Relaxed structures from a DFT study of these cases:
- an O vacancy with added F near the interface of Al2O3 on As-terminated In0.5Ga0.5As(001)
- an O vacancy near the interface of Al2O3 on As-terminated In0.5Ga0.5As(001)

They can include metastable forms and reference structures, such as a clean host or a free molecule. Learned potentials proposed many of the starting structures, and made any amorphous part.

A periodic cell (Al58As56Ga24H4In24O80), relaxed in r2SCAN:
246
Lattice="11.849 0 0 0 11.7451 0 -0.5169 -0.4714 31.2563" pbc="T T T"
As 0.957 0.732 0.232
As 7.951 2.115 0.208
As 4.145 4.704 0.175
As 8.127 7.726 0.262
As 10.636 4.785 0.384
H 5.249 5.726 0.399
As 0.651 6.462 0.473
As 3.497 9.344 0.622
As 9.615 9.684 0.647
In 11.806 2.73 1.578
In 5.808 8.699 1.567
Ga 2.666 11.441 1.613
Ga 8.534 -0.01 1.736
In 5.731 2.915 1.667
Ga 2.623 5.681 1.884
Ga 9.013 5.894 1.856
In 11.702 8.562 1.888
As 4.13 1.264 3.021
As 10.093 1.348 3.124
As 7.394 4.373 3.125
As 4.194 7.148 3.183
As 7.281 10.136 3.224
As 1.436 4.079 3.304
As 1.409 10.085 3.309
As 10.15 7.23 3.519
Ga 8.696 2.779 4.597
Ga 2.862 2.669 4.683
In 5.719 5.665 4.704
Ga 2.82 8.585 4.688
In 5.672 11.61 4.657
In 11.595 11.558 4.679
In 11.732 5.591 4.793
Ga 8.671 8.687 4.785
As 1.444 1.221 6.142
As 7.347 1.29 6.108
As 4.193 4.127 6.184
As 10.051 4.155 6.183
As 1.48 7.114 6.192
As 7.32 7.143 6.185
As 4.151 10.081 6.166
As 10.068 10.103 6.227
In 11.699 2.692 7.625
Ga 2.816 5.614 7.624
Ga 8.703 5.658 7.641
Ga 8.693 11.57 7.626
In 5.78 2.683 7.677
In 5.747 8.613 7.659
In 11.694 8.576 7.651
Ga 2.777 11.504 7.652
As 4.17 1.2 9.141
As 10.097 1.224 9.098
As 1.444 4.166 9.104
As 7.364 4.175 9.138
As 4.179 7.068 9.087
As 10.086 7.103 9.13
As 1.444 10.028 9.148
As 7.365 10.081 9.111
Ga 2.803 2.694 10.579
Ga 8.745 2.677 10.561
In -0.173 5.598 10.597
In 5.727 5.608 10.611
Ga 2.835 8.509 10.563
Ga 8.722 8.603 10.584
In -0.174 11.505 10.601
In 5.768 11.477 10.639
As 1.435 1.246 12.047
As 1.494 7.025 12.037
As 7.317 7.122 12.035
As 7.389 1.236 12.069
As 4.181 4.101 12.116
As 10.099 4.082 12.064
As 4.231 9.903 12.063
As 10.097 10.035 12.097
Ga 8.655 5.58 13.39
Ga 2.849 11.448 13.375
In -0.057 8.547 13.466
Ga 8.738 -0.204 13.571
In 5.808 2.644 13.616
In -0.146 2.663 13.619
Ga 2.804 5.559 13.581
In 5.787 8.478 13.694
As 10.137 6.932 14.772
As 4.196 1.04 14.909
As 1.47 10.124 14.883
As 10.1 1.225 15.135
As 1.46 4.105 15.126
As 7.34 4.266 15.052
As 7.401 10.064 15.097
As 4.101 6.994 15.159
Ga 9.252 8.767 16.041
Ga 2.706 2.322 16.429
Ga 2.802 8.726 16.434
Ga 8.712 2.807 16.494
In -0.235 5.601 16.486
In -0.124 11.441 16.589
In 5.528 5.347 16.678
In 5.565 11.321 16.657
As 0.714 7.824 17.552
H 8.415 0.257 17.811
As 1.98 0.51 17.829
As 7.301 1.281 17.826
As 4.41 3.272 17.857
As 10.662 9.372 17.895
As 10.036 4.351 18.138
As 4.182 9.705 18.194
As 6.74 6.262 18.821
H 0.999 7.587 19.019
Al 2.873 4.049 19.421
Al 5.832 8.4 19.393
O 9.578 -0.273 19.735
O 1.276 4.747 19.723
Al -0.218 3.721 19.834
Al 8.928 5.888 19.804
O -0.035 1.951 20.023
O 6.77 9.789 20.006
Al 1.563 1.106 20.124
O 9.564 7.421 20.203
O 4.528 0.54 20.29
Al 7.452 1.78 20.251
Al 10.36 1.031 20.497
O 9.133 2.34 20.513
O 3.664 5.284 20.493
Al 8.277 10.643 20.491
Al 4.479 2.185 20.596
O 2.647 2.598 20.648
O 6.125 2.901 20.649
Al 5.593 11.032 20.716
Al 5.288 5.993 20.757
Al 1.995 5.934 21.018
O 5.101 7.754 20.985
O 7.159 0.209 21.061
O 1.231 -0.045 21.365
O 8.667 5.047 21.43
O 2.485 7.599 21.4
O 11.074 3.954 21.532
Al 9.979 8.256 21.62
O 0.279 6.479 21.665
O 9.1 9.839 21.837
Al 9.291 3.435 21.936
O -0.259 9.028 21.906
O 4.675 10.217 22.047
Al 3.879 8.555 22.055
O 6.187 5.327 22.217
O 10.501 0.71 22.265
O 4.381 2.818 22.393
Al 6.133 3.5 22.375
Al 1.03 7.91 22.443
Al 0.71 10.484 22.426
O 1.907 4.831 22.463
O 7.75 2.674 22.588
Al 0.115 5.03 22.615
Al 2.657 3.262 22.652
Al 7.892 5.984 22.778
O 9.214 7.238 22.928
O 2.041 9.451 23.006
Al 9.734 10.836 23.179
Al 11.374 1.868 23.305
O 1.19 2.49 23.271
O 10.07 3.046 23.604
Al 4.781 11.121 23.603
O 5.878 0.887 23.719
O 4.038 7.823 23.721
O 11.418 10.767 23.847
Al 7.496 1.539 23.92
O 8.481 0.069 23.962
O 3.526 0.641 24.117
O 6.041 3.359 24.22
O 7.035 7.069 24.236
O 1.167 7.433 24.154
O 8.299 4.931 24.259
O 11.402 5.234 24.304
Al 4.626 2.097 24.376
O 6.122 10.137 24.369
O 9.03 9.478 24.498
O 3.176 3.389 24.563
Al 8.764 7.75 24.582
Al 2.573 8.654 24.611
Al 9.91 4.346 24.83
Al 5.338 7.28 24.764
O 3.755 10.079 24.865
Al 7.721 10.522 24.948
O -0.066 1.473 25.003
Al 6.659 4.802 25.036
Al 1.502 2.479 25.168
O 5.057 5.589 25.263
Al 0.771 6.141 25.331
Al -0.145 -0.217 25.406
Al 3.012 -0.187 25.669
O 7.889 1.763 25.722
Al 3.562 4.696 25.768
O 2.442 5.987 25.929
O 9.544 7.044 25.939
O 1.355 10.82 25.937
Al 5.315 9.953 25.989
O 4.931 2.107 26.21
O 0.962 3.776 26.207
O 2.431 1.403 26.27
O 5.313 8.191 26.295
O 9.837 3.531 26.392
O 2.246 8.524 26.361
O 10.29 0.097 26.468
Al 9.516 1.738 26.54
O 7.119 10.331 26.588
Al 6.559 2.446 26.687
O 6.838 4.211 26.675
O 0.272 6.777 26.922
O 4.419 11.231 26.872
Al 10.556 7.628 27.23
O 11.138 9.323 27.264
O 3.475 3.938 27.423
Al 1.132 9.635 27.358
Al 3.5 2.123 27.503
Al 2.132 7.051 27.481
Al 1.105 3.729 27.948
Al 5.2 7.699 28.023
Al 10.613 10.898 27.986
Al 9.684 3.78 28.246
O 3.83 6.605 28.239
O 9.368 2.003 28.314
Al 6.756 4.932 28.284
Al 7.686 10.09 28.256
O 6.891 2.108 28.359
O 6.588 6.665 28.393
O 8.403 8.537 28.378
O 0.455 11.212 28.366
O 1.839 2.205 28.61
O 11.342 4.18 28.636
Al 4.745 11.306 28.635
O 8.458 4.979 28.724
O 1.68 5.37 28.683
O 1.754 8.517 28.683
O 9.043 11.186 28.724
O 10.324 6.83 28.827
O 4.702 9.239 28.761
O 4.447 1.425 28.873
Al 3.619 4.962 28.949
O 6.539 11.256 28.993
Al 8.431 6.922 29.084
Al 7.989 0.889 29.157
O 5.425 4.181 29.158
O 2.975 11.108 29.186
Al 1.552 0.533 29.344
Al -0.09 5.807 29.298
Al 3.065 9.34 29.58
Al 5.676 2.441 29.652
H 9.527 9.415 30.474

A periodic cell (Al58As56Ga24H4In24O80), relaxed in r2SCAN:
246
Lattice="11.849 0 0 0 11.7451 0 -0.5169 -0.4714 31.2563" pbc="T T T"
As 0.944 0.735 0.223
As 7.958 2.091 0.239
As 4.143 4.706 0.196
As 8.121 7.728 0.261
As 10.64 4.801 0.4
H 5.249 5.726 0.419
As 0.66 6.472 0.507
As 3.479 9.338 0.62
As 9.603 9.688 0.652
In 11.801 2.733 1.579
In 5.794 8.704 1.565
Ga 2.652 11.444 1.605
In 5.722 2.919 1.681
Ga 8.523 -0.009 1.751
Ga 2.623 5.687 1.909
Ga 9.003 5.909 1.859
In 11.686 8.579 1.898
As 4.11 1.274 3.015
As 10.085 1.358 3.126
As 7.385 4.388 3.121
As 4.184 7.166 3.191
As 7.258 10.146 3.224
As 1.421 4.085 3.311
As 1.395 10.104 3.306
As 10.133 7.246 3.522
Ga 8.684 2.797 4.591
Ga 2.85 2.682 4.686
In 5.711 5.682 4.703
Ga 2.801 8.607 4.685
In 5.651 11.63 4.653
In 11.584 11.576 4.682
In 11.716 5.606 4.792
Ga 8.651 8.706 4.782
As 1.426 1.244 6.141
As 7.322 1.319 6.095
As 4.175 4.154 6.177
As 10.024 4.183 6.178
As 1.454 7.144 6.181
As 7.295 7.171 6.182
As 4.118 10.115 6.158
As 10.042 10.127 6.219
In 11.675 2.719 7.61
Ga 2.795 5.65 7.607
Ga 8.676 5.689 7.636
In 5.71 8.647 7.641
In 11.663 8.6 7.644
Ga 8.663 11.6 7.61
In 5.765 2.719 7.672
Ga 2.752 11.537 7.658
As 4.145 1.251 9.134
As 10.063 1.262 9.073
As 1.413 4.211 9.072
As 7.335 4.218 9.138
As 4.143 7.112 9.071
As 10.048 7.138 9.124
As 1.403 10.06 9.139
As 7.32 10.118 9.086
Ga 8.729 2.719 10.549
Ga 2.776 2.765 10.552
In 11.641 5.623 10.576
In 5.702 5.678 10.6
Ga 2.786 8.54 10.553
Ga 8.658 8.637 10.564
In 5.748 11.53 10.625
In 11.62 11.534 10.581
As 1.378 1.319 11.981
As 1.422 7.067 12.025
As 7.294 7.16 12.047
As 4.183 9.962 12.022
As 7.383 1.281 12.051
As 10.079 4.118 12.062
As 4.127 4.198 12.096
As 10.007 10.091 12.062
Ga 2.778 11.526 13.284
Ga 8.652 5.614 13.416
In 11.626 8.539 13.407
In 5.821 2.767 13.524
Ga 8.693 -0.162 13.601
In -0.167 2.694 13.617
Ga 2.731 5.63 13.592
In 5.749 8.568 13.66
As 4.21 1.123 14.742
As 1.32 10.179 14.699
As 10.057 7.005 14.818
As 7.323 4.298 15.042
As 4.034 7.117 15.108
As 7.394 10.086 15.09
As 10.112 1.262 15.181
As 1.412 4.122 15.169
Ga 2.676 8.887 16.242
Ga 2.897 2.413 16.326
Ga 8.86 8.49 16.372
Ga 8.731 2.881 16.536
In 11.5 5.62 16.508
In -0.183 11.31 16.548
In 5.588 11.446 16.474
In 5.585 5.597 16.633
As 0.723 7.838 17.482
H 8.398 0.284 17.795
As 2.041 0.485 17.805
As 7.296 1.326 17.817
As 4.547 3.422 17.788
As 7.327 7.166 17.769
As 10.649 9.32 17.956
As 3.684 10.346 17.963
As 9.951 4.433 18.265
H 1.164 7.624 18.916
Al 3.015 4.043 19.429
O 9.666 -0.199 19.723
O 1.41 4.733 19.729
Al -0.146 3.782 19.839
Al 8.275 5.81 19.807
O 0.064 1.984 19.931
Al 6.89 8.071 19.932
O 6.88 9.83 20.022
Al 1.634 1.089 20.137
Al 7.494 1.83 20.239
O 4.544 0.467 20.351
Al 10.446 1.102 20.488
O 9.179 2.378 20.518
O 3.839 5.254 20.513
O 8.587 7.577 20.546
Al 8.355 10.765 20.481
O 2.746 2.551 20.578
Al 4.508 2.099 20.727
O 6.118 2.878 20.704
Al 5.592 5.796 20.736
Al 5.674 10.996 20.727
O 7.193 0.262 21.043
Al 2.157 5.923 21.02
O 5.47 7.611 21.015
O 1.194 -0.071 21.326
O 2.646 7.605 21.395
O 8.707 5.048 21.499
O 11.168 3.926 21.564
O 0.407 6.465 21.571
Al 9.813 8.298 21.68
O -0.325 8.96 21.857
O 9.094 9.936 21.862
Al 9.341 3.445 21.964
Al 4.162 8.383 21.989
O 4.774 10.111 22.026
O 10.546 0.778 22.263
Al 6.184 3.444 22.446
O 6.231 5.239 22.412
Al 1.083 7.92 22.379
Al 0.645 10.459 22.392
O 4.406 2.765 22.471
O 2.001 4.845 22.482
O 7.802 2.643 22.61
Al 0.194 5.068 22.599
Al 2.73 3.306 22.799
Al 7.942 5.987 22.848
O 9.352 7.198 23.017
O 1.934 9.459 23.038
Al 9.737 10.901 23.205
Al 11.418 1.919 23.319
O 1.255 2.497 23.312
O 10.103 3.072 23.634
Al 4.802 11.049 23.595
O 5.9 0.822 23.714
O 4.125 7.792 23.696
O 11.405 10.775 23.831
O 8.487 0.089 24
Al 7.489 1.553 23.974
O 3.549 0.587 24.12
O 1.254 7.346 24.075
O 7.112 7.149 24.201
O 6.125 3.221 24.293
O 8.329 4.934 24.34
O -0.386 5.224 24.296
Al 4.658 2.01 24.424
O 6.147 10.094 24.379
Al 2.597 8.623 24.55
O 9.062 9.494 24.511
O 3.242 3.37 24.623
Al 8.826 7.765 24.625
Al 5.419 7.251 24.758
O 3.776 10.032 24.845
Al 9.963 4.36 24.867
O -0.039 1.462 25.003
Al 7.736 10.515 24.963
Al 6.702 4.702 25.072
Al 1.522 2.446 25.214
O 5.137 5.551 25.26
Al 0.835 6.13 25.307
Al -0.129 -0.229 25.396
Al 3.028 -0.236 25.668
O 7.91 1.727 25.781
Al 3.634 4.684 25.812
O 2.494 5.955 25.933
O 1.364 10.802 25.929
O 9.572 7.024 25.977
Al 5.335 9.908 25.994
O 4.957 2.03 26.25
O 0.987 3.744 26.239
O 2.465 1.363 26.28
O 5.342 8.148 26.299
O 2.25 8.493 26.309
O 9.872 3.515 26.419
O 10.323 0.085 26.479
Al 9.541 1.722 26.572
O 7.133 10.305 26.6
Al 6.575 2.391 26.746
O 6.84 4.154 26.725
O 0.317 6.757 26.892
O 4.425 11.172 26.876
Al 10.611 7.594 27.245
O 11.161 9.297 27.265
Al 1.154 9.608 27.332
O 3.529 3.909 27.447
Al 3.517 2.09 27.529
Al 2.162 7.035 27.463
Al 1.118 3.706 27.977
Al 5.227 7.667 28.031
Al 10.641 10.872 27.991
O 3.853 6.576 28.239
O 9.392 1.984 28.344
Al 9.708 3.759 28.275
Al 6.775 4.898 28.324
Al 7.707 10.067 28.267
O 6.914 2.082 28.415
O 6.61 6.632 28.405
O 8.418 8.515 28.396
O 0.485 11.181 28.366
O 1.867 2.18 28.619
O 1.791 8.495 28.65
Al 4.767 11.273 28.642
O 11.365 4.151 28.675
O 8.483 4.962 28.743
O 1.699 5.342 28.7
O 9.067 11.164 28.726
O 10.367 6.804 28.839
O 4.724 9.207 28.768
O 4.47 1.392 28.892
Al 3.637 4.941 28.973
O 6.56 11.228 29.006
Al 8.457 6.899 29.091
Al 8.017 0.861 29.193
O 5.445 4.155 29.206
O 2.997 11.084 29.193
Al -0.066 5.772 29.349
Al 1.57 0.504 29.35
Al 3.082 9.316 29.577
Al 5.685 2.41 29.694
H 9.517 9.425 30.481

A periodic cell (Al58As56Ga24H4In24O80, charge +1, net moment 1 μB), relaxed in r2SCAN:
246
Lattice="11.849 0 0 0 11.7451 0 -0.5169 -0.4714 31.2563" pbc="T T T"
As 0.945 0.724 0.215
As 7.959 2.087 0.25
As 4.137 4.691 0.188
As 8.12 7.72 0.256
As 10.628 4.772 0.392
H 5.245 5.705 0.429
As 0.645 6.447 0.509
As 3.476 9.324 0.61
As 9.599 9.678 0.659
In 11.792 2.711 1.58
In 5.788 8.691 1.564
Ga 2.645 11.424 1.603
In 5.713 2.895 1.687
Ga 8.518 -0.027 1.762
Ga 2.614 5.662 1.908
Ga 8.995 5.886 1.852
In 11.676 8.555 1.904
As 4.099 1.25 3.022
As 10.08 1.337 3.136
As 7.376 4.367 3.125
As 4.175 7.145 3.189
As 7.252 10.121 3.232
As 1.412 4.061 3.314
As 1.389 10.08 3.306
As 10.121 7.218 3.525
Ga 8.674 2.772 4.595
Ga 2.837 2.655 4.691
In 5.697 5.657 4.703
Ga 2.791 8.58 4.686
In 11.574 11.545 4.686
In 5.639 11.601 4.657
In 11.704 5.578 4.793
Ga 8.64 8.674 4.79
As 7.314 1.288 6.101
As 1.417 1.211 6.151
As 4.166 4.125 6.185
As 10.016 4.153 6.186
As 1.444 7.113 6.186
As 7.284 7.135 6.193
As 4.108 10.083 6.167
As 10.034 10.095 6.228
In 11.661 2.683 7.615
Ga 2.783 5.616 7.611
Ga 8.666 5.651 7.646
In 5.697 8.611 7.646
In 11.652 8.564 7.648
Ga 8.651 11.566 7.615
In 5.753 2.684 7.674
Ga 2.741 11.5 7.666
As 4.138 1.213 9.145
As 10.051 1.223 9.087
As 1.401 4.173 9.081
As 4.129 7.076 9.084
As 10.038 7.102 9.136
As 7.309 10.081 9.096
As 7.328 4.17 9.154
As 1.393 10.019 9.154
Ga 2.764 2.724 10.554
Ga 8.716 2.667 10.569
In 5.694 5.637 10.596
In 11.627 5.581 10.581
Ga 2.772 8.498 10.567
Ga 8.647 8.601 10.568
In 5.734 11.486 10.633
In 11.607 11.492 10.588
As 1.371 1.272 11.99
As 1.405 7.021 12.048
As 4.172 9.918 12.044
As 7.378 1.211 12.087
As 10.065 4.078 12.079
As 4.122 4.157 12.099
As 7.281 7.122 12.053
As 9.995 10.048 12.082
Ga 2.763 11.48 13.299
Ga 8.637 5.58 13.415
In 11.609 8.499 13.425
In 5.802 2.713 13.519
In -0.178 2.644 13.613
Ga 2.728 5.581 13.591
Ga 8.686 11.508 13.645
In 5.74 8.519 13.67
As 1.306 10.135 14.725
As 4.203 1.071 14.759
As 10.037 6.956 14.847
As 7.301 4.261 15.037
As 4.014 7.081 15.128
As 10.105 1.221 15.199
As 1.425 4.056 15.163
As 7.38 9.992 15.166
Ga 2.872 2.336 16.341
Ga 2.669 8.86 16.274
Ga 8.695 2.837 16.51
In 11.556 5.588 16.47
Ga 8.872 8.405 16.451
In 5.572 11.402 16.499
In 5.515 5.489 16.603
In -0.203 11.264 16.57
As 0.724 7.798 17.51
H 8.392 0.267 17.804
As 2.015 0.437 17.833
As 7.286 1.304 17.824
As 4.515 3.354 17.82
As 7.234 7.008 17.889
As 10.65 9.27 18.012
As 3.669 10.316 18.002
As 10.009 4.418 18.231
H 1.164 7.555 18.939
Al 2.97 4.052 19.409
O 9.689 -0.173 19.713
O 1.384 4.766 19.715
Al 8.578 5.886 19.748
Al -0.147 3.798 19.842
O 0.07 2.009 19.943
Al 6.911 8.124 19.95
O 6.899 9.869 20.012
Al 1.637 1.108 20.148
Al 7.504 1.861 20.233
O 4.565 0.512 20.333
Al 10.455 1.128 20.492
O 9.19 2.408 20.509
O 3.792 5.29 20.477
O 8.636 7.612 20.512
Al 8.376 10.807 20.479
O 2.731 2.575 20.553
Al 4.513 2.156 20.664
O 6.138 2.929 20.669
Al 5.688 11.044 20.724
Al 5.464 5.85 20.776
O 7.21 0.296 21.046
Al 2.12 5.958 20.998
O 5.492 7.64 21.022
O 1.208 -0.036 21.349
O 8.68 5.091 21.429
O 2.656 7.626 21.384
O 11.147 3.988 21.549
O 0.398 6.505 21.571
Al 9.851 8.345 21.683
Al 9.34 3.481 21.949
O -0.301 8.998 21.865
O 9.108 9.967 21.854
Al 4.151 8.437 21.996
O 4.79 10.148 22.015
O 10.548 0.805 22.265
O 6.232 5.274 22.329
O 4.404 2.822 22.419
Al 6.177 3.468 22.421
Al 1.1 7.951 22.383
Al 0.67 10.491 22.411
O 1.996 4.873 22.457
O 7.804 2.686 22.593
Al 0.195 5.1 22.601
Al 2.733 3.338 22.797
Al 7.938 6.024 22.829
O 9.357 7.222 22.988
O 1.967 9.481 23.028
Al 9.75 10.932 23.207
Al 11.418 1.944 23.327
O 1.249 2.538 23.307
O 10.105 3.109 23.62
Al 4.815 11.088 23.591
O 5.906 0.868 23.686
O 4.139 7.818 23.686
O 11.418 10.805 23.835
O 8.497 0.123 23.993
Al 7.498 1.587 23.961
O 3.561 0.619 24.112
O 1.266 7.375 24.072
O 7.117 7.184 24.158
O 6.117 3.268 24.26
O 8.324 4.961 24.308
O -0.384 5.258 24.292
Al 4.667 2.043 24.425
O 6.162 10.141 24.374
O 9.071 9.521 24.489
O 3.255 3.401 24.607
Al 8.836 7.793 24.606
Al 2.613 8.65 24.557
Al 5.433 7.281 24.752
O 3.791 10.061 24.836
Al 9.965 4.393 24.865
O -0.033 1.488 25.004
Al 7.752 10.548 24.963
Al 6.712 4.713 25.082
Al 1.526 2.475 25.213
O 5.156 5.579 25.246
Al 0.844 6.156 25.306
Al -0.119 -0.203 25.406
Al 3.04 -0.208 25.664
O 7.908 1.758 25.77
Al 3.646 4.712 25.808
O 2.506 5.983 25.922
O 1.379 10.825 25.918
O 9.582 7.044 25.953
Al 5.351 9.938 25.991
O 4.97 2.061 26.24
O 0.996 3.778 26.231
O 2.477 1.394 26.269
O 5.359 8.176 26.288
O 2.266 8.518 26.309
O 9.87 3.542 26.411
O 10.323 0.109 26.474
Al 9.541 1.747 26.571
O 7.15 10.325 26.595
O 6.849 4.169 26.727
Al 6.583 2.404 26.762
O 0.322 6.788 26.881
O 4.438 11.201 26.868
Al 10.611 7.619 27.237
O 11.168 9.323 27.253
Al 1.162 9.631 27.329
O 3.538 3.934 27.439
Al 3.521 2.115 27.53
Al 2.168 7.056 27.466
Al 1.125 3.732 27.972
Al 5.234 7.69 28.024
Al 10.647 10.895 27.99
O 3.862 6.596 28.23
O 9.396 2.005 28.339
Al 9.714 3.779 28.281
Al 6.781 4.92 28.328
Al 7.72 10.083 28.266
O 0.494 11.208 28.349
O 6.921 2.1 28.429
O 6.618 6.655 28.391
O 8.439 8.53 28.378
O 1.874 2.203 28.61
O 1.794 8.518 28.646
Al 4.774 11.292 28.639
O 11.373 4.172 28.667
O 8.49 4.984 28.738
O 1.705 5.371 28.69
O 9.076 11.181 28.729
O 10.376 6.822 28.83
O 4.729 9.23 28.756
O 4.478 1.413 28.884
Al 3.647 4.963 28.972
O 6.568 11.242 28.998
Al 8.467 6.918 29.09
Al 8.02 0.873 29.203
O 5.45 4.176 29.204
O 3.005 11.103 29.188
Al 1.577 0.523 29.349
Al -0.06 5.792 29.35
Al 3.088 9.335 29.575
Al 5.685 2.431 29.706
H 9.515 9.425 30.491

A periodic cell (Al58As56Ga24H4In24O80, charge +2), relaxed in r2SCAN:
246
Lattice="11.849 0 0 0 11.7451 0 -0.5169 -0.4714 31.2563" pbc="T T T"
As 0.932 0.719 0.224
As 4.139 4.701 0.203
As 7.967 2.088 0.265
As 8.123 7.733 0.263
As 10.635 4.789 0.397
H 5.248 5.716 0.435
As 0.653 6.463 0.514
As 3.478 9.329 0.626
As 9.608 9.688 0.655
In 11.798 2.723 1.572
In 5.798 8.704 1.558
Ga 2.647 11.434 1.601
In 5.72 2.905 1.687
Ga 8.528 -0.017 1.758
Ga 2.618 5.679 1.911
Ga 9.001 5.902 1.852
In 11.686 8.572 1.897
As 4.105 1.261 3.012
As 10.089 1.351 3.129
As 7.385 4.38 3.117
As 4.187 7.16 3.185
As 7.263 10.134 3.225
As 1.419 4.071 3.306
As 1.396 10.093 3.304
As 10.131 7.236 3.518
Ga 8.685 2.79 4.578
In 5.652 11.617 4.638
Ga 2.849 2.668 4.673
In 5.711 5.673 4.689
Ga 2.805 8.597 4.672
In 11.586 11.565 4.67
In 11.715 5.594 4.774
Ga 8.653 8.694 4.772
As 1.432 1.226 6.135
As 7.326 1.305 6.082
As 4.177 4.14 6.165
As 10.029 4.171 6.169
As 1.459 7.128 6.166
As 7.302 7.153 6.174
As 4.123 10.103 6.151
As 10.048 10.115 6.211
In 5.768 2.703 7.643
In 11.68 2.705 7.584
Ga 2.798 5.632 7.579
Ga 8.684 5.674 7.616
In 5.719 8.634 7.614
In 11.673 8.587 7.613
Ga 2.76 11.521 7.639
Ga 8.669 11.591 7.584
As 4.152 7.093 9.045
As 4.155 1.236 9.122
As 10.07 1.246 9.059
As 1.423 4.19 9.056
As 7.345 4.19 9.12
As 10.06 7.129 9.107
As 1.414 10.037 9.126
As 7.329 10.108 9.067
Ga 2.785 2.746 10.523
Ga 8.733 2.693 10.522
In 11.647 5.603 10.535
Ga 2.806 8.518 10.514
Ga 8.675 8.636 10.52
In 11.636 11.522 10.544
In 5.709 5.652 10.551
In 5.756 11.511 10.594
As 1.393 1.297 11.961
As 10.076 4.105 12.034
As 1.455 7.025 11.995
As 7.3 7.151 11.998
As 4.198 9.935 12
As 10.022 10.08 12.046
As 7.392 1.25 12.052
As 4.153 4.176 12.075
Ga 2.799 11.499 13.244
Ga 8.64 5.611 13.339
In -0.175 8.526 13.328
In 5.827 2.742 13.504
Ga 8.724 -0.173 13.581
In -0.164 2.683 13.557
Ga 2.76 5.594 13.556
In 5.765 8.533 13.607
As 4.225 1.078 14.722
As 1.343 10.153 14.669
As 10.12 6.93 14.759
As 7.346 4.308 15.019
As 1.448 4.065 15.116
As 4.047 7.123 15.1
As 7.379 10.057 15.101
As 10.117 1.281 15.164
Ga 9.214 8.73 16.047
Ga 2.701 8.899 16.236
Ga 2.844 2.301 16.295
Ga 8.713 2.881 16.513
In 5.411 5.367 16.488
In -0.205 5.619 16.457
In -0.15 11.341 16.476
In 5.59 11.476 16.516
As 0.747 7.856 17.477
H 8.427 0.314 17.806
As 2.016 0.414 17.807
As 7.315 1.346 17.834
As 4.45 3.303 17.762
As 10.657 9.332 17.904
As 3.686 10.323 17.98
As 10.081 4.468 18.205
As 6.648 6.152 18.727
H 1.126 7.638 18.927
Al 2.961 4.032 19.4
O 9.698 -0.2 19.716
O 1.374 4.752 19.726
Al 8.767 5.845 19.837
O 0.056 1.987 19.912
Al -0.139 3.776 19.854
O 6.906 9.816 19.989
Al 1.619 1.082 20.118
Al 6.933 8.075 20.07
O 4.557 0.465 20.324
Al 7.485 1.852 20.267
Al 10.447 1.115 20.492
O 9.181 2.401 20.502
O 2.729 2.527 20.473
O 3.747 5.255 20.503
O 8.73 7.612 20.468
Al 8.378 10.78 20.468
Al 4.473 2.095 20.714
O 6.085 2.881 20.675
Al 5.681 11.002 20.731
Al 5.376 5.898 20.774
O 7.202 0.256 21.026
Al 2.097 5.931 21.019
O 5.511 7.66 21.19
O 1.192 -0.057 21.328
O 2.651 7.596 21.409
O 8.735 5.082 21.488
O 11.157 3.942 21.565
O 0.372 6.49 21.588
Al 9.865 8.341 21.717
O -0.295 8.988 21.868
O 9.104 9.955 21.856
Al 9.341 3.443 21.973
O 4.777 10.149 22.041
Al 4.119 8.444 22.068
O 6.246 5.256 22.249
O 10.538 0.813 22.268
O 4.354 2.814 22.43
Al 6.147 3.46 22.41
Al 1.096 7.933 22.403
Al 0.676 10.482 22.415
O 1.969 4.866 22.49
O 7.781 2.665 22.57
Al 0.169 5.084 22.622
Al 2.719 3.36 22.89
Al 7.919 5.998 22.863
O 9.314 7.226 22.998
O 1.978 9.468 23.028
Al 9.737 10.93 23.212
Al 11.409 1.935 23.349
O 1.243 2.525 23.346
O 10.087 3.095 23.642
Al 4.805 11.091 23.614
O 5.892 0.874 23.685
O 4.101 7.803 23.744
O 11.411 10.802 23.83
O 8.483 0.124 23.991
Al 7.484 1.588 23.968
O 3.552 0.617 24.139
O 1.233 7.383 24.097
O 6.099 3.275 24.248
O 7.09 7.155 24.18
O 8.301 4.937 24.327
O 11.442 5.25 24.309
O 6.153 10.148 24.393
Al 4.658 2.037 24.453
O 9.055 9.521 24.492
Al 8.806 7.793 24.625
Al 2.593 8.648 24.593
O 3.252 3.4 24.651
Al 5.41 7.269 24.789
Al 9.946 4.384 24.89
O 3.781 10.057 24.855
O -0.056 1.471 25.027
Al 7.745 10.556 24.98
Al 6.693 4.699 25.112
Al 1.498 2.452 25.256
O 5.138 5.566 25.272
Al 0.819 6.157 25.329
Al -0.139 -0.226 25.418
Al 3.031 -0.219 25.689
O 7.894 1.754 25.775
Al 3.629 4.712 25.85
O 2.482 5.977 25.94
O 1.366 10.808 25.923
O 9.567 7.037 25.958
Al 5.346 9.936 26.012
O 2.466 1.38 26.298
O 4.965 2.056 26.258
O 0.978 3.765 26.257
O 5.357 8.174 26.314
O 2.253 8.51 26.339
O 9.856 3.531 26.43
O 10.297 0.089 26.48
Al 9.529 1.736 26.585
O 7.146 10.327 26.61
O 6.836 4.152 26.749
Al 6.577 2.387 26.79
O 0.298 6.783 26.904
O 4.432 11.197 26.887
Al 10.584 7.618 27.254
O 11.154 9.317 27.262
Al 1.147 9.623 27.352
O 3.523 3.925 27.469
Al 2.147 7.045 27.494
Al 3.51 2.106 27.56
Al 1.115 3.727 27.998
Al 5.223 7.684 28.049
Al 10.634 10.887 28.002
O 3.851 6.587 28.244
Al 9.704 3.766 28.303
Al 6.772 4.911 28.349
Al 7.714 10.071 28.28
O 9.389 1.99 28.352
O 6.606 6.646 28.413
O 8.436 8.516 28.37
O 0.481 11.204 28.354
O 6.915 2.082 28.451
O 1.864 2.196 28.633
O 11.362 4.166 28.685
O 1.693 5.371 28.704
O 1.774 8.508 28.671
O 9.068 11.168 28.748
Al 4.765 11.279 28.66
O 8.48 4.973 28.755
O 10.358 6.816 28.845
O 4.715 9.224 28.775
O 4.472 1.401 28.907
Al 3.639 4.958 28.997
O 6.561 11.226 29.019
Al 8.457 6.911 29.104
Al 8.014 0.857 29.225
O 5.444 4.163 29.221
O 2.989 11.095 29.196
Al 1.564 0.515 29.362
Al -0.076 5.791 29.36
Al 3.072 9.328 29.591
Al 5.679 2.42 29.727
H 9.525 9.425 30.485
